Relaxed surfaces of Fe3Zn2B (P4132)

Miller indices refer to the conventional cell with roughly a = 6.5 Å. A slab's termination, or an adsorbate's site, needn't be the most stable one. Unless it was free, the lattice is the bulk crystal's, which may come from another functional.

A (110) slab (12 B, 36 Fe and 24 Zn atoms, net moment 85.4 μB), relaxed in r2SCAN:
72
Lattice="6.458 0 0 0 9.1329 0 0 0 27.1315" pbc="T T F"
Fe 4.968 7.2 7.197
Fe 3.104 8.783 7.197
Zn 3.569 2.192 7.325
Zn 4.503 4.657 7.325
Zn 5.494 0.552 7.549
Zn 2.578 6.297 7.549
B 0.807 3.425 8.134
Fe 1.325 1.495 8.301
Fe 0.29 5.355 8.301
Fe 0.807 7.991 8.523
Fe 5.528 2.957 8.899
Fe 2.544 3.893 8.899
B 5.652 6.861 9.024
B 2.421 9.122 9.024
Fe 4.036 7.991 9.492
Fe 3.527 1.498 9.843
Fe 4.545 5.352 9.843
Zn 6 0.588 10.04
Zn 2.073 6.262 10.04
B 4.036 3.425 10.174
Zn 1.18 2.283 10.719
Zn 0.435 4.567 10.719
Fe 6.168 7.207 10.931
Fe 1.904 8.775 10.931
Fe 5.155 2.626 11.635
Fe 2.918 4.223 11.635
Zn 3.616 6.851 11.85
Zn 4.457 9.132 11.85
Zn 2.821 1.704 12.426
Zn 5.252 5.145 12.426
B 0.807 7.991 12.437
Fe 0.304 0.787 12.775
Fe 1.311 6.063 12.775
Fe 0.807 3.425 13.108
B 5.651 2.286 13.566
B 2.422 4.563 13.566
Fe 5.651 7.55 13.566
Fe 2.422 8.433 13.566
Fe 4.036 3.425 14.024
Fe 4.54 0.787 14.356
Fe 3.533 6.063 14.356
Zn 2.023 1.704 14.705
Zn 6.05 5.145 14.705
B 4.036 7.991 14.695
Zn 1.228 6.851 15.281
Zn 0.387 9.132 15.281
Fe 6.147 2.626 15.497
Fe 1.926 4.223 15.497
Fe 5.133 7.207 16.201
Fe 2.939 8.775 16.201
Zn 3.664 2.283 16.412
Zn 4.408 4.567 16.412
B 0.807 3.425 16.958
Zn 5.302 0.588 17.091
Zn 2.771 6.262 17.091
Fe 1.316 1.498 17.288
Fe 0.298 5.352 17.288
Fe 0.807 7.991 17.64
B 5.65 6.861 18.107
B 2.423 9.122 18.107
Fe 5.773 2.957 18.232
Fe 2.299 3.893 18.232
Fe 4.036 7.991 18.609
Fe 3.519 1.495 18.83
Fe 4.554 5.355 18.83
B 4.036 3.425 18.998
Zn 5.807 0.552 19.582
Zn 2.265 6.297 19.582
Zn 1.274 2.192 19.806
Zn 0.34 4.657 19.806
Fe 6.333 7.2 19.934
Fe 1.739 8.783 19.934

A (111) slab (12 B, 36 Fe and 24 Zn atoms, net moment 84.3 μB), relaxed in r2SCAN with the first 24 atoms held:
72
Lattice="9.1329 0 0 4.5665 7.9094 0 0 0 24.8664" pbc="T T F"
Zn 9.133 5.273 10.799
B 4.566 2.636 11.042
Fe 9.841 2.636 11.042
Fe 6.496 5.978 11.042
Fe 11.062 7.204 11.042
Zn 0 0 11.285
Zn 2.283 0.649 11.745
Zn 7.429 1.653 11.745
Zn 3.987 5.607 11.745
Fe 4.92 1.114 12.328
Fe 3.071 3.091 12.328
Fe 5.708 3.704 12.328
B 10.275 3.296 12.906
Fe 8.345 3.909 12.906
B 6.85 5.273 12.906
Fe 10.708 5.273 12.906
Fe 8.345 6.637 12.906
B 10.275 7.25 12.906
Fe 9.487 1.523 13.484
Fe 5.708 6.842 13.484
Fe 12.204 7.455 13.484
Zn 2.863 0.984 14.068
Zn 6.85 1.987 14.068
Zn 3.987 4.938 14.068
Zn 0 0 7.189
Fe 6.486 0.788 7.488
Fe 2.006 1.899 7.488
Zn 4.566 2.636 7.501
Fe 5.208 5.223 7.488
B 9.133 5.273 7.553
Zn 3.901 0.158 7.754
Zn 7.046 3.299 7.754
Zn 2.753 4.452 7.754
Fe 9.548 3.724 8.634
Fe 7.584 5.688 8.634
Fe 10.267 6.407 8.634
Fe 1.637 0 9.105
Fe 8.314 1.417 9.105
Fe 3.748 6.492 9.105
B 10.244 1.933 9.241
B 5.685 5.98 9.241
B 11.47 7.905 9.241
Fe 5.704 1.579 9.727
Fe 3.082 2.18 9.727
Fe 4.914 4.15 9.727
Zn 7.411 3.605 10.263
Zn 11.438 4.615 10.263
Zn 8.55 7.598 10.263
Zn 4.566 2.636 14.464
B 0 0 14.84
Fe 5.278 0.053 14.852
Fe 1.973 3.311 14.852
Fe 6.448 4.545 14.852
Zn 9.133 5.273 14.916
Zn 8.571 2.961 15.41
Zn 11.416 5.942 15.41
Zn 7.412 6.915 15.41
Fe 7.58 0.465 16.106
Fe 1.179 1.113 16.106
Fe 4.941 6.332 16.106
Fe 3.796 1.306 16.532
Fe 6.104 2.635 16.532
Fe 3.799 3.969 16.532
B 5.7 0.685 16.904
B 2.31 2.63 16.904
B 5.689 4.594 16.904
Fe 10.255 4.28 17.067
Fe 7.712 4.798 17.067
Fe 9.432 6.741 17.067
Zn 8.488 2.373 17.725
Zn 11.967 6.164 17.725
Zn 6.945 7.281 17.725

A (100) slab (8 B, 24 Fe and 16 Zn atoms, net moment 57.2 μB), relaxed in r2SCAN with the first 18 atoms held:
48
Lattice="6.458 0 0 0 6.458 0 0 0 26.6583" pbc="T T F"
Fe 4.036 1.921 11.413
Zn 2.819 6.048 11.516
B 5.651 0.807 11.913
Fe 1.921 3.536 11.913
Zn 4.434 4.434 12.311
Fe 0.307 5.651 12.414
Fe 6.151 2.422 13.027
Zn 2.024 1.205 13.13
Fe 4.537 0.307 13.528
B 0.807 4.036 13.528
Zn 3.639 2.819 13.926
Fe 2.422 5.15 14.029
Fe 5.651 4.537 14.642
Zn 0.41 0.41 14.745
Fe 1.308 2.922 15.142
B 4.036 5.651 15.142
Zn 5.253 2.024 15.54
Fe 2.922 0.807 15.643
Fe 5.295 6.408 7.456
Zn 3.487 2.569 7.554
Fe 2.609 4.943 7.63
B 0.609 5.08 7.578
Zn 1.203 0.789 7.715
Fe 5.384 4.196 8.213
Fe 1.271 3.207 8.639
B 4.067 5.6 8.754
Zn 5.509 1.828 8.994
Fe 3.115 0.793 9.27
Zn 1.12 5.456 9.796
Fe 3.54 4.028 9.922
B 2.391 2.433 10.225
Fe 5.14 6.091 10.388
Zn 6.074 3.614 10.669
Fe 0.841 1.324 10.82
Fe 3.517 4.018 16.249
Zn 1.265 5.298 16.351
B 2.398 2.366 16.792
Fe 5.173 6.139 16.785
Zn 5.999 3.711 17.089
Fe 0.694 1.279 17.29
Fe 4.108 1.898 17.802
Zn 2.921 6.027 18.141
Fe 1.872 3.638 18.207
B 5.43 0.641 18.572
Fe 0.291 5.576 18.777
Zn 4.384 4.189 18.935
Fe 6.267 2.46 19.233
Zn 2.16 1.537 19.435

A (211) slab (16 B, 48 Fe and 32 Zn atoms, net moment 115.5 μB), relaxed in r2SCAN with the first 39 atoms held:
96
Lattice="9.1329 0 0 0 11.1855 0 0 0 24.7417" pbc="T T F"
Fe 7.637 2.33 10.421
Fe 1.142 2.908 10.626
Fe 6.496 6.637 10.58
Zn 8.554 4.897 10.71
Fe 4.92 0.466 10.988
B 5.708 2.33 11.035
Zn 0 7.22 11.044
Fe 3.779 2.908 11.239
Zn 7.429 10.949 11.359
Zn 2.283 0.71 11.694
B 2.283 4.195 11.694
Fe 6.142 4.195 11.694
Zn 2.283 7.68 11.694
Fe 0.708 9.787 11.694
B 4.566 9.787 11.694
Zn 7.429 8.626 12.028
Fe 3.779 5.481 12.148
Zn 0 1.169 12.343
B 5.708 6.059 12.353
Fe 4.92 7.923 12.399
Zn 8.554 3.492 12.677
Fe 6.496 1.752 12.808
Fe 1.142 5.481 12.761
Fe 7.637 6.059 12.966
Fe 3.071 9.787 13.058
Fe 1.929 2.908 13.216
Zn 3.987 1.169 13.346
Fe 5.708 10.365 13.262
Fe 0.354 7.923 13.625
Zn 4.566 3.492 13.681
B 1.142 9.787 13.671
Fe 8.345 10.365 13.875
Zn 2.863 7.22 13.996
Fe 1.575 0.466 14.33
B 6.85 0.466 14.33
Zn 6.85 3.951 14.33
B 0 6.059 14.33
Fe 5.274 6.059 14.33
Zn 6.85 8.167 14.33
Zn 9.106 8.454 7.214
Zn 8.629 10.926 7.298
Fe 6.537 9.156 7.635
Fe 1.188 1.606 7.69
Fe 7.639 2.174 7.825
Zn 3.856 8.532 7.811
Fe 3.039 6.056 8.003
Fe 1.902 10.363 8.033
B 1.06 6.266 8.08
Fe 5.658 6.755 8.127
Zn 4.529 10.86 8.246
Fe 0.498 4.309 8.397
Zn 2.879 3.51 8.509
Zn 6.97 4.485 8.696
Fe 8.371 6.604 8.718
Zn 6.799 0.177 8.98
B 0 2.442 9.045
Fe 5.404 2.385 9.071
Fe 1.641 7.941 9.06
B 6.918 7.902 9.094
Zn 2.989 1.202 9.355
Zn 4.656 4.846 9.64
Fe 8.328 9.256 9.575
Fe 0.332 0.51 9.785
B 1.132 9.811 9.758
Fe 1.891 5.505 10.097
Zn 4.011 7.26 10.052
Fe 5.728 9.214 10.114
Fe 3.088 9.801 10.298
Zn 2.846 4.873 14.656
Fe 8.387 1.782 14.785
Zn 4.544 8.647 14.891
B 1.339 2.381 15.039
Fe 0.31 4.168 15.142
Fe 5.652 1.701 15.249
Zn 3.863 10.909 15.268
Fe 1.807 9.183 15.511
Fe 7.566 6.097 15.633
Fe 1.173 6.598 15.826
Fe 6.582 10.344 15.859
Fe 3.342 2.255 15.973
Fe 4.897 4.231 16.196
Zn 8.54 8.448 16.224
Fe 3.791 6.629 16.437
Zn 9.091 10.933 16.358
B 5.731 6.022 16.534
Fe 0.623 2.268 16.827
Zn 7.413 3.697 16.768
Fe 6.038 8.001 16.808
B 2.259 7.828 16.93
Zn 2.244 4.435 16.965
Zn 2.262 0.194 17.141
B 5.38 2.516 17.094
Fe 4.777 0.609 17.341
Zn 7.293 1.266 17.28
Fe 3.67 9.173 17.317
B 5.485 9.903 17.443
